Relaxed crystal structures

Sm2Mo3O12 (Pba2), relaxed in r2SCAN+U:
{"group": "Pba2", "cell": {"a": 10.451, "b": 10.496, "c": 10.791}, "sites": [["Sm", "4c", 0.1893, 0.4943, 0.7376], ["Sm", "4c", 0.4919, 0.311, 0.2633], ["Mo", "4c", 0.2058, 0.4874, 0.357], ["Mo", "4c", 0.0037, 0.2073, 0.643], ["Mo", "4c", 0.2419, 0.2419, 0], ["O", "4c", 0.1927, 0.4888, 0.5188], ["O", "4c", 0.4779, 0.3037, 0.4827], ["O", "4c", 0.1292, 0.0059, 0.3123], ["O", "4c", 0.4935, 0.1287, 0.6906], ["O", "4c", 0.159, 0.1558, 0.6798], ["O", "4c", 0.1585, 0.3357, 0.3056], ["O", "4c", 0.3858, 0.3829, 0.7193], ["O", "4c", 0.3861, 0.1108, 0.2922], ["O", "4c", 0.1241, 0.1705, 0.0937], ["O", "4c", 0.3163, 0.1249, 0.9074], ["O", "4c", 0.3543, 0.3174, 0.0971], ["O", "4c", 0.1695, 0.3541, 0.9009]]}

Nb2Mo2O11 (Cmm2), relaxed in r2SCAN+U:
{"group": "Cmm2", "cell": {"a": 29.86, "b": 3.761, "c": 3.798}, "sites": [["Nb", "4d", 0.0633, 0, 0.05], ["Mo", "4d", 0.2017, 0, 0.0176], ["O", "2a", 0, 0, 0.0455], ["O", "4d", 0.0746, 0, 0.5396], ["O", "4d", 0.4239, 0, 0.0333], ["O", "4d", 0.1455, 0, 0.0399], ["O", "4d", 0.2096, 0, 0.544], ["O", "4d", 0.2811, 0, 0.0456]]}

CrMo8O27 (Ama2), relaxed in r2SCAN+U:
{"group": "Ama2", "cell": {"a": 10.951, "b": 14.607, "c": 11.65}, "sites": [["Cr", "4b", 0.25, 0.0946, 0.0298], ["Mo", "4b", 0.25, 0.1015, 0.3606], ["Mo", "4b", 0.25, 0.1021, 0.6971], ["Mo", "8c", 0.5802, 0.1017, 0.0248], ["Mo", "8c", 0.5833, 0.1029, 0.3573], ["Mo", "8c", 0.5831, 0.1019, 0.6917], ["O", "4b", 0.25, 0.9293, 0.0052], ["O", "4b", 0.25, 0.9374, 0.3363], ["O", "4b", 0.25, 0.9375, 0.6707], ["O", "8c", 0.5896, 0.9396, 0.0054], ["O", "8c", 0.5841, 0.9361, 0.3357], ["O", "8c", 0.5831, 0.9366, 0.6705], ["O", "4b", 0.25, 0.0791, 0.1668], ["O", "4b", 0.25, 0.0896, 0.5087], ["O", "4b", 0.25, 0.0836, 0.8438], ["O", "8c", 0.581, 0.0872, 0.1747], ["O", "8c", 0.5832, 0.0859, 0.5063], ["O", "8c", 0.5815, 0.0871, 0.8411], ["O", "4b", 0.25, 0.1996, 0.0149], ["O", "4b", 0.25, 0.2146, 0.3398], ["O", "4b", 0.25, 0.2159, 0.683], ["O", "8c", 0.5759, 0.2153, 0.0106], ["O", "8c", 0.5859, 0.2166, 0.3459], ["O", "8c", 0.5853, 0.2154, 0.6763]]}

MoO3 (Pna21), relaxed in r2SCAN+U:
{"group": "Pna2_1", "cell": {"a": 7.966, "b": 5.267, "c": 5.257}, "sites": [["Mo", "4a", 0.0383, 0.2579, 0], ["O", "4a", 0.0039, 0.0413, 0.7473], ["O", "4a", 0.0051, 0.5481, 0.8308], ["O", "4a", 0.2532, 0.2498, 0.0321]]}
